Relaxed surfaces of Hf5ZrC4 (C2/m)

Miller indices refer to the conventional cell with roughly a = 14.3 Å, b = 3.3 Å, c = 6.6 Å, beta = 104.3°. A slab's termination, or an adsorbate's site, needn't be the most stable one. Unless it was free, the lattice is the bulk crystal's, which may come from another functional.

A (100) slab (8 C, 10 Hf and 2 Zr atoms), relaxed in r2SCAN:
20
Lattice="3.303 0 0 0 6.6045 0 0 0 26.5781" pbc="T T F"
C 0 6.389 7.475
Hf 1.651 4.856 7.632
Hf 1.651 1.306 7.651
C 1.651 1.453 9.847
Hf 0 3.093 9.802
C 1.651 4.696 9.815
Zr 0 6.379 9.873
Hf 1.651 1.33 12.104
Hf 1.651 4.815 12.123
C 0 6.395 12.186
C 1.651 4.632 14.392
Hf 0 3.092 14.474
Hf 0 6.212 14.455
C 0 2.97 16.731
Zr 1.651 4.648 16.705
Hf 1.651 1.33 16.776
C 0 6.332 16.763
Hf 0 3.117 18.927
Hf 0 6.171 18.946
C 1.651 4.638 19.103

A (001) slab (16 C, 20 Hf and 4 Zr atoms), relaxed in r2SCAN:
40
Lattice="6.606 0 0 1.6515 7.1097 0 0 0 27.7992" pbc="T T F"
Hf 6.61 0.063 7.74
Hf 1.578 2.623 8.657
Hf 5.009 2.601 8.666
C 1.583 0.448 9.037
C 5.019 0.447 9.044
Hf 3.277 5.362 9.728
Hf 6.62 5.376 9.75
C 3.293 3.071 10.031
C 6.602 3.09 10.102
Zr 3.295 0.818 10.67
Zr 6.601 0.835 10.8
C 4.949 5.663 11.227
C 1.643 5.656 11.285
Hf 1.658 3.409 11.649
Hf 4.934 3.421 11.647
C 1.651 1.203 12.354
C 4.947 1.21 12.353
Hf 3.316 6.087 12.746
Hf 6.58 6.088 12.758
Hf 3.302 1.629 13.881
Hf 6.607 1.636 13.918
Hf 4.98 4.287 15.041
Hf 1.639 4.288 15.053
C 1.652 2.062 15.445
C 4.962 2.055 15.446
Hf 3.296 6.965 16.15
Hf 6.627 6.954 16.152
C 3.312 4.718 16.514
C 6.612 4.711 16.572
Zr 3.308 2.43 16.999
Zr 6.614 2.446 17.129
C 3.307 0.175 17.697
C 6.616 0.194 17.769
Hf 4.941 4.999 18.049
Hf 1.678 5.012 18.072
C 1.72 2.817 18.762
C 4.89 2.818 18.755
Hf 1.725 0.642 19.143
Hf 4.9 0.664 19.134
Hf 3.299 3.202 20.059

A (11-2) slab (20 C, 25 Hf and 5 Zr atoms), relaxed in r2SCAN:
50
Lattice="7.2989 0 0 3.0848 8.8172 0 0 0 24.5068" pbc="T T F"
C 7.248 0.073 7.512
C 1.539 4.383 7.523
C 7.375 7.402 7.537
Hf 6.722 5.284 7.608
C 4.518 5.858 7.617
Hf 5.127 0.65 7.668
Hf 8.046 2.23 7.743
Hf 3.665 3.84 7.682
Zr 9.589 6.64 7.7
Hf 5.164 8.012 7.716
C 5.035 0.791 9.888
C 8.001 2.267 9.878
Hf 4.442 5.942 9.918
C 9.578 6.602 9.929
Hf 7.436 7.419 9.862
C 5.248 8.065 9.95
Hf 2.844 1.397 9.988
Hf 5.85 2.887 9.951
Hf 8.803 4.455 9.954
Zr 10.33 8.811 9.959
Hf 5.103 0.832 12.167
C 5.777 3.006 12.22
C 8.749 4.463 12.22
Hf 5.182 8.171 12.2
C 7.248 -0.001 12.287
C 2.921 1.456 12.286
Zr 7.999 2.231 12.253
Hf 3.595 3.63 12.34
Hf 6.601 5.108 12.307
Hf 9.541 6.64 12.253
Hf 5.854 3.065 14.519
Zr 8.752 4.469 14.548
Hf 7.194 0.007 14.553
Hf 2.848 1.575 14.556
C 7.997 2.195 14.629
C 3.663 3.671 14.619
C 6.536 5.214 14.557
Hf 4.347 5.86 14.645
C 9.504 6.678 14.578
Hf 7.341 7.337 14.589
Hf 5.034 0.622 16.825
Hf 7.951 2.232 16.763
Hf 3.571 3.812 16.839
Hf 6.619 5.267 16.791
Zr 9.493 6.639 16.807
C 7.265 7.421 16.889
Hf 5.061 7.995 16.899
C 7.159 0.079 16.984
C 8.749 4.389 16.995
C 4.408 5.877 16.97
